Relaxed structures: P63/mmc Zr(10-10) on P-3m1 ZrTe2(0001)

7 cells of Zr(10-10) on 8 of ZrTe2(0001), with [1-211] along [5-4-10]; the film is strained by −0.6% and −4.8% in the plane and +2.8% along its normal. The learned potential PET-MAD placed the film on the substrate, for up to three pairs of terminations. DFT then relaxed up to 6 Å on each side of the interface, with the rest of the substrate held and the rest of the film rigid, and the same atoms of each slab alone.

The interface (Te32Zr86), relaxed in r2SCAN+rVV10:
118
Lattice="-1.9943 10.3625 0 -9.9713 -3.4541 0 0 0 38.4" pbc="T T F"
Te -7.983 -2.308 6.857
Te -9.978 1.147 6.857
Te -5.989 1.147 6.857
Te -2.001 1.147 6.857
Te -7.983 4.601 6.857
Te -3.995 4.601 6.857
Te -5.989 8.055 6.857
Te -2.001 8.055 6.857
Zr -7.99 -0.015 8.626
Zr -4.002 -0.015 8.626
Zr -9.985 3.439 8.626
Zr -5.996 3.439 8.626
Zr -2.008 3.439 8.626
Zr -7.99 6.893 8.626
Zr -4.002 6.893 8.626
Zr -2.008 10.347 8.626
Te -9.983 -1.155 10.388
Te -5.995 -1.155 10.388
Te -7.989 2.299 10.388
Te -4 2.299 10.388
Te -9.983 5.753 10.388
Te -5.995 5.753 10.388
Te -2.006 5.753 10.388
Te -4 9.207 10.388
Te -8.085 -2.363 13.561
Te -6.002 1.026 13.64
Te -10.213 1.066 13.565
Te -2.014 1.305 13.643
Te -7.971 4.478 13.565
Te -5.794 8.188 13.601
Te -2.141 8.321 13.685
Te -3.766 4.787 13.764
Zr -7.838 6.886 14.981
Zr -8.307 -0.091 15.238
Zr -10.287 3.357 15.166
Zr -5.651 3.359 15.152
Zr -3.807 0.16 15.447
Zr -3.947 7.01 15.545
Zr -0.222 0.284 15.588
Zr -2.069 3.295 15.807
Te -7.974 2.46 16.622
Te -6.104 -1.243 16.84
Te -9.873 5.8 16.831
Te -6.16 5.584 17.158
Te -4.48 2.083 17.449
Te -1.802 5.969 17.473
Te -4.048 9.321 17.458
Te -9.609 -0.999 17.626
Zr -9.347 3.713 18.829
Zr -7.402 0.822 18.859
Zr -2.025 1.643 18.915
Zr -3.586 4.335 18.98
Zr -11.515 6.447 19.033
Zr -4.618 -0.632 19.137
Zr -8.255 6.974 19.096
Zr -4.831 7.107 19.145
Zr -10.375 0.882 20.109
Zr -6.634 4.638 20.181
Zr -4.768 2.026 20.418
Zr -8.365 -1.545 20.466
Zr -2.057 6.96 20.483
Zr -4.163 9.502 20.642
Zr -9.919 5.258 21.48
Zr -8.264 2.455 21.565
Zr -4.246 5.414 21.842
Zr -6.5 7.714 21.754
Zr -6.29 -0.019 21.854
Zr -2.283 2.992 21.952
Zr -0.292 0.523 22.161
Zr -3.397 0.288 23.046
Zr -9.267 -0.149 23.082
Zr -7.299 5.137 23.132
Zr -1.251 5.792 23.127
Zr -5.345 2.749 23.164
Zr -9.304 7.701 23.165
Zr -3.332 8.14 23.169
Zr -5.292 -1.216 24.868
Zr -7.286 1.251 24.868
Zr -1.303 1.744 24.868
Zr -9.28 3.718 24.868
Zr -3.297 4.212 24.868
Zr -11.274 6.185 24.868
Zr -5.292 6.679 24.868
Zr -8.286 -1.455 25.931
Zr -10.281 1.013 25.931
Zr -4.298 1.506 25.931
Zr -6.292 3.973 25.931
Zr -8.286 6.441 25.931
Zr -2.304 6.934 25.931
Zr -4.298 9.401 25.931
Zr -6.287 0.016 27.714
Zr -0.304 0.51 27.714
Zr -8.281 2.483 27.714
Zr -2.299 2.977 27.714
Zr -10.275 4.951 27.714
Zr -4.293 5.444 27.714
Zr -6.287 7.912 27.714
Zr -9.28 -0.226 28.8
Zr -3.297 0.268 28.8
Zr -5.292 2.735 28.8
Zr -7.286 5.202 28.8
Zr -1.303 5.696 28.8
Zr -9.28 7.669 28.8
Zr -3.297 8.163 28.8
Zr -5.28 -1.219 30.548
Zr -7.275 1.249 30.548
Zr -1.292 1.742 30.548
Zr -9.269 3.716 30.548
Zr -3.286 4.209 30.548
Zr -11.263 6.183 30.548
Zr -5.28 6.676 30.548
Zr -8.276 -1.462 31.602
Zr -10.27 1.006 31.602
Zr -4.287 1.499 31.602
Zr -6.282 3.966 31.602
Zr -8.276 6.434 31.602
Zr -2.293 6.927 31.602
Zr -4.287 9.394 31.602

The strained slab of P63/mmc Zr(10-10) alone (Zr70), relaxed in r2SCAN+rVV10:
70
Lattice="-1.9943 10.3625 0 -9.9713 -3.4541 0 0 0 25.6" pbc="T T F"
Zr -5.28 -1.145 6.618
Zr -7.267 1.324 6.622
Zr -1.319 1.821 6.622
Zr -9.287 3.794 6.619
Zr -3.266 4.283 6.616
Zr -11.243 6.255 6.618
Zr -5.295 6.755 6.624
Zr -8.275 -1.395 7.617
Zr -10.263 1.076 7.613
Zr -4.286 1.568 7.614
Zr -6.277 4.035 7.62
Zr -8.273 6.502 7.614
Zr -2.293 6.995 7.614
Zr -4.281 9.463 7.617
Zr -6.285 0.093 9.398
Zr -0.301 0.588 9.393
Zr -8.278 2.563 9.395
Zr -2.296 3.057 9.401
Zr -10.274 5.028 9.4
Zr -4.289 5.522 9.397
Zr -6.285 7.992 9.399
Zr -9.276 -0.152 10.505
Zr -3.293 0.343 10.504
Zr -5.29 2.809 10.507
Zr -7.281 5.276 10.505
Zr -1.299 5.77 10.506
Zr -9.278 7.743 10.507
Zr -3.296 8.237 10.506
Zr -5.286 -1.141 12.281
Zr -7.28 1.326 12.281
Zr -1.297 1.819 12.281
Zr -9.274 3.793 12.281
Zr -3.292 4.287 12.281
Zr -11.269 6.26 12.281
Zr -5.286 6.754 12.281
Zr -8.28 -1.38 13.344
Zr -10.275 1.088 13.344
Zr -4.292 1.581 13.344
Zr -6.286 4.048 13.344
Zr -8.28 6.516 13.344
Zr -2.298 7.009 13.344
Zr -4.292 9.476 13.344
Zr -6.281 0.091 15.126
Zr -0.298 0.585 15.126
Zr -8.275 2.558 15.126
Zr -2.293 3.052 15.126
Zr -10.27 5.026 15.126
Zr -4.287 5.519 15.126
Zr -6.281 7.987 15.126
Zr -9.274 -0.151 16.212
Zr -3.292 0.343 16.212
Zr -5.286 2.81 16.212
Zr -7.28 5.277 16.212
Zr -1.297 5.771 16.212
Zr -9.274 7.744 16.212
Zr -3.292 8.238 16.212
Zr -5.275 -1.144 17.96
Zr -7.269 1.323 17.96
Zr -1.286 1.817 17.96
Zr -9.263 3.791 17.96
Zr -3.28 4.284 17.96
Zr -11.257 6.258 17.96
Zr -5.275 6.752 17.96
Zr -8.27 -1.387 19.014
Zr -10.264 1.081 19.014
Zr -4.282 1.574 19.014
Zr -6.276 4.041 19.014
Zr -8.27 6.508 19.014
Zr -2.287 7.002 19.014
Zr -4.282 9.469 19.014
